Relaxed structures: amorphous Si0.8Ti0.2O1.45N0.36 on GaN

The learned potential PET-MAD made the insulator by melting and quenching. DFT then relaxed each cell, the stacks only partly.

A periodic stack with two interfaces, and hydrogen caps where the channel is cut (Ga120H18N138O72Si36Ti9), relaxed in r2SCAN:
393
Lattice="9.5674 5.5237 0 -9.5674 5.5237 0 0 0 47.5088" pbc="T T T"
Ga -0.059 5.486 0.02
Ga -1.633 8.285 0.037
Ga 0.033 11.022 0.006
Ga 1.594 2.748 0.065
Ga -4.784 2.787 0.062
Ga 3.165 5.513 0.076
Ga 1.642 8.273 0.152
N -3.168 1.84 0.644
N 3.185 1.843 0.625
N -1.619 4.55 0.618
N 1.55 4.621 0.648
N 4.78 4.562 0.621
N 7.941 4.617 0.601
N -3.184 7.345 0.644
N -0.032 7.328 0.627
N -0.006 1.803 0.653
N -7.926 4.625 0.675
N -4.796 4.612 0.652
N 3.215 7.353 0.727
Ga -3.183 1.84 2.588
Ga -0.004 1.834 2.597
Ga -7.957 4.62 2.597
Ga -4.792 4.609 2.582
Ga -1.606 4.595 2.584
Ga 1.588 4.609 2.605
Ga 4.791 4.59 2.571
Ga 7.964 4.612 2.57
Ga -6.372 7.36 2.568
Ga -3.193 7.363 2.581
Ga -0.009 7.357 2.599
Ga 3.197 7.365 2.635
N 0 0 3.237
N -4.784 2.762 3.237
N -1.595 2.762 3.237
N 1.595 2.762 3.237
N 4.784 2.762 3.237
N -6.378 5.524 3.237
N -3.189 5.524 3.237
N 0 5.524 3.237
N 3.189 5.524 3.237
N 6.378 5.524 3.237
N -1.595 8.286 3.237
N 1.595 8.286 3.237
Ga 0 0 5.194
Ga -4.784 2.762 5.194
Ga -1.595 2.762 5.194
Ga 1.595 2.762 5.194
Ga 4.784 2.762 5.194
Ga -6.378 5.524 5.194
Ga -3.189 5.524 5.194
Ga 0 5.524 5.194
Ga 3.189 5.524 5.194
Ga 6.378 5.524 5.194
Ga -1.595 8.286 5.194
Ga 1.595 8.286 5.194
N -3.189 1.841 5.835
N 0 1.841 5.835
N 3.189 1.841 5.835
N -7.973 4.603 5.835
N -4.784 4.603 5.835
N -1.595 4.603 5.835
N 1.595 4.603 5.835
N 4.784 4.603 5.835
N 7.973 4.603 5.835
N -3.189 7.365 5.835
N 0 7.365 5.835
N 3.189 7.365 5.835
Ga -3.189 1.841 7.792
Ga 0 1.841 7.792
Ga 3.189 1.841 7.792
Ga -7.973 4.603 7.792
Ga -4.784 4.603 7.792
Ga -1.595 4.603 7.792
Ga 1.595 4.603 7.792
Ga 4.784 4.603 7.792
Ga 7.973 4.603 7.792
Ga -3.189 7.365 7.792
Ga 0 7.365 7.792
Ga 3.189 7.365 7.792
N 0 0 8.432
N -4.784 2.762 8.432
N -1.595 2.762 8.432
N 1.595 2.762 8.432
N 4.784 2.762 8.432
N -6.378 5.524 8.432
N -3.189 5.524 8.432
N 0 5.524 8.432
N 3.189 5.524 8.432
N 6.378 5.524 8.432
N -1.595 8.286 8.432
N 1.595 8.286 8.432
Ga 0 0 10.389
Ga -4.784 2.762 10.389
Ga -1.595 2.762 10.389
Ga 1.595 2.762 10.389
Ga 4.784 2.762 10.389
Ga -6.378 5.524 10.389
Ga -3.189 5.524 10.389
Ga 0 5.524 10.389
Ga 3.189 5.524 10.389
Ga 6.378 5.524 10.389
Ga -1.595 8.286 10.389
Ga 1.595 8.286 10.389
N -3.189 1.841 11.029
N 0 1.841 11.029
N 3.189 1.841 11.029
N -7.973 4.603 11.029
N -4.784 4.603 11.029
N -1.595 4.603 11.029
N 1.595 4.603 11.029
N 4.784 4.603 11.029
N 7.973 4.603 11.029
N -3.189 7.365 11.029
N 0 7.365 11.029
N 3.189 7.365 11.029
H -3.189 1.841 12.049
H 0 1.841 12.049
H 3.189 1.841 12.049
H -7.973 4.603 12.049
H -1.595 4.603 12.049
H 4.784 4.603 12.049
H -3.189 7.365 12.049
H 0 7.365 12.049
H 3.189 7.365 12.049
H -3.189 1.841 16.009
H 0 1.841 16.009
H 3.189 1.841 16.009
H -7.973 4.603 16.009
H -1.595 4.603 16.009
H 4.784 4.603 16.009
H -3.189 7.365 16.009
H 0 7.365 16.009
H 3.189 7.365 16.009
N -3.189 1.841 17.029
N 0 1.841 17.029
N 3.189 1.841 17.029
N -7.973 4.603 17.029
N -4.784 4.603 17.029
N -1.595 4.603 17.029
N 1.595 4.603 17.029
N 4.784 4.603 17.029
N 7.973 4.603 17.029
N -3.189 7.365 17.029
N 0 7.365 17.029
N 3.189 7.365 17.029
Ga 0 0 17.669
Ga -4.784 2.762 17.669
Ga -1.595 2.762 17.669
Ga 1.595 2.762 17.669
Ga 4.784 2.762 17.669
Ga -6.378 5.524 17.669
Ga -3.189 5.524 17.669
Ga 0 5.524 17.669
Ga 3.189 5.524 17.669
Ga 6.378 5.524 17.669
Ga -1.595 8.286 17.669
Ga 1.595 8.286 17.669
N 0 0 19.626
N -4.784 2.762 19.626
N -1.595 2.762 19.626
N 1.595 2.762 19.626
N 4.784 2.762 19.626
N -6.378 5.524 19.626
N -3.189 5.524 19.626
N 0 5.524 19.626
N 3.189 5.524 19.626
N 6.378 5.524 19.626
N -1.595 8.286 19.626
N 1.595 8.286 19.626
Ga -3.189 1.841 20.266
Ga 0 1.841 20.266
Ga 3.189 1.841 20.266
Ga -7.973 4.603 20.266
Ga -4.784 4.603 20.266
Ga -1.595 4.603 20.266
Ga 1.595 4.603 20.266
Ga 4.784 4.603 20.266
Ga 7.973 4.603 20.266
Ga -3.189 7.365 20.266
Ga 0 7.365 20.266
Ga 3.189 7.365 20.266
N -3.189 1.841 22.223
N 0 1.841 22.223
N 3.189 1.841 22.223
N -7.973 4.603 22.223
N -4.784 4.603 22.223
N -1.595 4.603 22.223
N 1.595 4.603 22.223
N 4.784 4.603 22.223
N 7.973 4.603 22.223
N -3.189 7.365 22.223
N 0 7.365 22.223
N 3.189 7.365 22.223
Ga 0 0 22.863
Ga -4.784 2.762 22.863
Ga -1.595 2.762 22.863
Ga 1.595 2.762 22.863
Ga 4.784 2.762 22.863
Ga -6.378 5.524 22.863
Ga -3.189 5.524 22.863
Ga 0 5.524 22.863
Ga 3.189 5.524 22.863
Ga 6.378 5.524 22.863
Ga -1.595 8.286 22.863
Ga 1.595 8.286 22.863
N 0 0 24.82
N -4.784 2.762 24.82
N -1.595 2.762 24.82
N 1.595 2.762 24.82
N 4.784 2.762 24.82
N -6.378 5.524 24.82
N -3.189 5.524 24.82
N 0 5.524 24.82
N 3.189 5.524 24.82
N 6.378 5.524 24.82
N -1.595 8.286 24.82
N 1.595 8.286 24.82
Ga -3.176 1.835 25.43
Ga -4.781 4.608 25.428
Ga 4.782 4.617 25.435
Ga -3.197 7.368 25.437
Ga 1.599 10.118 25.418
Ga 3.183 1.838 25.491
Ga -0.009 1.854 25.452
Ga -1.585 4.61 25.544
Ga 1.594 4.608 25.485
Ga 7.97 4.611 25.472
Ga 0.004 7.348 25.465
Ga 3.191 7.37 25.486
N -4.766 4.624 27.344
N 4.78 4.676 27.347
N 6.413 7.329 27.344
N 1.608 10.08 27.335
N -0.042 1.883 27.363
N 1.612 4.615 27.422
N 0.002 7.315 27.415
N -3.217 7.411 27.358
N 7.983 4.622 27.467
N -6.391 7.341 27.489
N 3.201 7.417 27.489
N -1.591 4.652 27.64
Ga 0.057 0.034 27.962
Ga -4.699 2.793 27.99
Ga 1.562 2.775 28.047
Ga 4.776 2.856 28.014
Ga -6.368 5.455 28.018
Ga 6.364 5.538 28.028
Ga -1.606 8.269 27.976
Ga 1.539 8.27 27.999
Ga 3.192 5.542 28.097
Ga -3.266 5.621 28.063
Ga -1.649 2.746 28.154
Ga 0.094 5.524 28.269
N -3.625 3.188 29.573
N -8.806 5.754 29.702
O -4.293 6.132 29.737
O -1.653 7.967 29.749
O 1.112 2.885 29.834
N 4.893 3.291 29.833
O -6.365 4.472 29.774
O -1.347 1.993 29.983
N 3.329 5.567 29.962
O 6.009 5.787 29.983
O 0.922 8.583 30.016
O 0.633 5.712 30.054
Si 0.237 1.677 30.433
Si 1.691 10.041 30.387
Si 4.721 4.809 30.588
Ti -4.392 4.354 30.731
Si -4.703 7.419 30.73
Si -0.628 8.325 30.904
Ti -3.133 1.903 30.963
Si 1.967 5.525 30.97
O -6.187 7.081 31.341
O -0.83 9.859 31.473
N -2.801 4.888 31.703
O -4.492 2.889 31.903
O 2.122 4.124 31.93
O -3.61 7.582 31.912
O -7.896 4.617 31.998
O 2.16 6.732 32.084
O -0.828 7.283 32.12
N 0.409 1.416 32.156
O 4.787 4.838 32.189
Si 0.192 10.718 32.426
O -2.227 2.117 32.641
Ti 2.246 2.446 32.561
Ti -2.478 6.42 32.621
Ti -3.229 3.726 33.399
Si 2.121 6.965 33.687
O -3.956 5.732 33.785
O 3.681 2.199 33.855
Ti -0.721 2.305 33.908
O -0.368 10.454 33.878
O 0.996 3.15 34.067
Ti 4.268 4.52 34.078
O 1.712 8.469 34.089
O 1.098 5.853 34.239
O -6.564 5.245 34.419
O 3.621 6.669 34.431
N -1.672 3.802 34.512
O -4.425 3.193 34.574
Si -5.314 6.295 34.564
O 5.669 4.555 34.85
Si 1.334 4.462 35.069
Si 2.226 9.562 35.211
O -0.603 1.345 35.426
O 2.884 4.315 35.382
Si -0.439 10.771 35.488
Si 4.341 7.74 35.566
O 0.99 10.216 36.018
O -2.232 5.814 36.101
O -4.91 6.339 36.096
Si -1.406 4.43 36.152
O 0.225 4.525 36.227
O 7.887 4.574 36.165
O 3.151 8.653 36.18
O 5.364 7.201 36.637
O -3.26 8.091 36.696
Si -3.504 6.507 36.963
Si 6.807 3.961 37.238
O -1.819 3.526 37.412
O 5.629 4.987 37.714
Si 5.885 6.558 38.075
N -3.616 5.903 38.46
N 7.559 6.656 38.561
O -1.886 9.32 38.577
Si -1.403 2.759 38.826
O 0.232 2.696 38.922
O 5.058 7.288 39.23
Si 8.185 5.146 39.323
N -6.195 3.908 39.45
O -0.963 6.271 39.433
O 0.215 10.551 39.386
Si -2.447 5.506 39.475
N -2.075 3.867 40.035
Ti -7.556 4.84 40.078
Si 0.931 2.251 40.337
O -7.444 6.712 40.291
Si 4.281 8.3 40.277
N 7.409 5.1 40.875
Si -0.841 6.589 41.012
O -4.007 8.25 40.974
O -0.459 1.805 41.124
O 1.522 3.57 41.08
O 3.515 7.176 41.222
N -2.605 5.993 41.336
O -0.531 8.146 41.254
O -4.257 3.482 41.414
Si 6.222 4.114 41.629
Si -2.79 4.155 41.63
O 1.847 9.307 41.612
O 0.145 5.664 41.85
O 4.942 5.028 41.903
Si 8.339 6.132 41.9
Si -3.573 7.247 42.207
Si 0.379 9.182 42.181
Si 1.193 4.528 42.311
Si 3.844 6.093 42.342
O -0.041 10.727 42.418
O 2.514 5.301 42.827
N -2.793 8.647 42.988
N 7.38 6.741 43.118
N -2.427 3.997 43.34
O -4.54 6.54 43.334
O 0.48 3.619 43.469
O 4.532 6.829 43.658
N 0.048 8.598 43.714
O -1.646 6.554 43.788
Si -1.561 8.144 44.01
Ti -2.887 2.248 44.225
Si -2.071 5.196 44.528
Si 0.049 3.432 45.001
Si -4.701 6.446 45.004
Si 0.334 9.188 45.245
Si 4.509 6.531 45.256
O -1.323 2.565 45.527
O -0.601 4.93 45.468
N -3.32 5.524 45.594
O -6.033 5.724 45.59
O 5.978 5.862 45.635
O -4.595 7.947 45.64
O -1.308 8.495 45.666
O 0.184 10.708 45.715
O 1.321 2.975 45.807
O 3.248 5.729 45.784
O 4.804 8.075 45.75
O 1.521 8.343 45.872
Ga -6.36 5.532 47.389
Ga 6.334 5.536 47.443
Ga -4.785 8.254 47.428
Ga -1.578 2.699 47.496
Ga -3.21 5.498 47.465
